Relaxed structures from a DFT study of these cases:
- Pt in place of one Ti atom 1.3 Å below the Al-terminated Al3Ti(110) surface
- Pt in place of one Ti atom 4.0 Å below the Al-terminated Al3Ti(110) surface

They can include metastable forms, forms that only their symmetry keeps from distorting, and reference structures, such as a clean host or a free molecule. Many lattices were held, and may come from another functional. Learned potentials proposed many of the starting structures, and made any amorphous part.

A slab (42 Al, 1 Pt and 11 Ti atoms), relaxed in rev-vdW-DF2 with the first 18 atoms held:
54
Lattice="9.1961 0 0 -4.0263 7.6053 0 0 0 24.3" pbc="T T F"
Al 4.598 0 5.5
Al 6.992 1.268 5.5
Al 0.191 2.535 5.5
Al 2.585 3.803 5.5
Al 4.979 5.07 5.5
Al -1.823 6.338 5.5
Ti 0 0 6.854
Al 2.394 1.268 6.854
Ti 4.789 2.535 6.854
Al -2.013 3.803 6.854
Ti 0.381 5.07 6.854
Al 2.776 6.338 6.854
Al 4.598 0 8.209
Al 6.992 1.268 8.209
Al 0.191 2.535 8.209
Al 2.585 3.803 8.209
Al 4.979 5.07 8.209
Al -1.823 6.338 8.209
Al 0.002 0.001 9.562
Ti 2.398 1.27 9.629
Al 4.788 2.535 9.577
Ti 7.179 3.8 9.629
Al 0.379 5.069 9.562
Ti 2.775 6.338 9.628
Al 6.996 1.259 10.942
Al 0.19 2.534 10.924
Al 2.581 3.811 10.942
Al 4.974 5.078 10.942
Al -1.823 6.338 10.924
Al 0.577 7.597 10.942
Ti 0.023 0.012 12.26
Al 2.397 1.269 12.307
Ti 4.789 2.535 12.294
Al 7.181 3.802 12.307
Ti 0.359 5.058 12.261
Al 2.776 6.338 12.295
Al 4.569 0.023 13.645
Al 6.99 1.305 13.646
Al 0.191 2.534 13.636
Al 2.588 3.765 13.646
Al 5.009 5.047 13.647
Al -1.823 6.338 13.636
Pt 2.776 6.339 14.833
Ti 2.379 1.258 15.012
Ti -1.997 3.811 15.011
Al 0.413 5.085 15.14
Al 5.14 7.588 15.146
Al 4.789 2.535 15.152
Al 0.192 2.536 16.277
Al -1.82 6.337 16.277
Al 4.589 0.087 16.394
Al 6.928 1.33 16.396
Al 2.653 3.743 16.395
Al 4.996 4.98 16.397

A slab (42 Al, 1 Pt and 11 Ti atoms), relaxed in rev-vdW-DF2 with the first 18 atoms held:
54
Lattice="9.1961 0 0 -4.0263 7.6053 0 0 0 24.3" pbc="T T F"
Al 4.598 0 5.5
Al 6.992 1.268 5.5
Al 0.191 2.535 5.5
Al 2.585 3.803 5.5
Al 4.979 5.07 5.5
Al -1.823 6.338 5.5
Ti 0 0 6.854
Al 2.394 1.268 6.854
Ti 4.789 2.535 6.854
Al -2.013 3.803 6.854
Ti 0.381 5.07 6.854
Al 2.776 6.338 6.854
Al 4.598 0 8.209
Al 6.992 1.268 8.209
Al 0.191 2.535 8.209
Al 2.585 3.803 8.209
Al 4.979 5.07 8.209
Al -1.823 6.338 8.209
Al 0.004 0.002 9.562
Ti 2.376 1.257 9.62
Al 4.788 2.535 9.587
Ti -1.995 3.812 9.622
Al 0.377 5.068 9.562
Ti 2.775 6.338 9.656
Al 7.019 1.256 10.911
Al 2.559 3.816 10.911
Al 4.984 5.099 10.911
Al 0.568 7.577 10.911
Al 0.191 2.535 10.952
Al -1.822 6.338 10.952
Pt 4.787 2.534 12.233
Al 2.43 1.286 12.348
Ti 0.386 5.073 12.278
Al 2.777 6.339 12.315
Ti 5.167 7.604 12.278
Al 7.149 3.784 12.351
Al 0.193 2.536 13.646
Al -1.82 6.339 13.646
Al 7.021 1.254 13.672
Al 2.559 3.819 13.671
Al 4.984 5.101 13.672
Al 0.57 7.576 13.672
Ti 2.779 6.339 14.992
Ti 2.363 1.251 15.097
Al 4.793 2.537 15.142
Ti -1.973 3.824 15.1
Al 0.4 5.08 15.199
Al 5.158 7.599 15.195
Al 4.602 0.031 16.304
Al 6.972 1.284 16.304
Al 0.195 2.535 16.307
Al 2.613 3.788 16.303
Al 4.982 5.043 16.304
Al -1.819 6.34 16.307
